Relaxed crystal structures

Ba2Hg (I4/mmm), relaxed in r2SCAN:
{"group": "I4/mmm", "cell": {"a": 4.222, "c": 15.39}, "sites": [["Ba", "4e", 0, 0, 0.3732], ["Hg", "2a", 0, 0, 0]]}

Ba3CaHg2 (P4/mmm), relaxed in r2SCAN:
{"group": "P4/mmm", "cell": {"a": 4.183, "c": 14.42}, "sites": [["Ba", "1a", 0, 0, 0], ["Ba", "2g", 0, 0, 0.2818], ["Hg", "2h", 0.5, 0.5, 0.1485], ["Ca", "1d", 0.5, 0.5, 0.5]]}

Ba2Hg (P4/mmm), relaxed in r2SCAN:
{"group": "P4/mmm", "cell": {"a": 4.219, "c": 15.392}, "sites": [["Ba", "1a", 0, 0, 0], ["Ba", "2g", 0, 0, 0.2619], ["Hg", "2h", 0.5, 0.5, 0.139], ["Ba", "1d", 0.5, 0.5, 0.5]]}

Ba3SrHg2 (P4/mmm), relaxed in r2SCAN:
{"group": "P4/mmm", "cell": {"a": 4.211, "c": 14.949}, "sites": [["Ba", "1a", 0, 0, 0], ["Ba", "2g", 0, 0, 0.2696], ["Hg", "2h", 0.5, 0.5, 0.1425], ["Sr", "1d", 0.5, 0.5, 0.5]]}
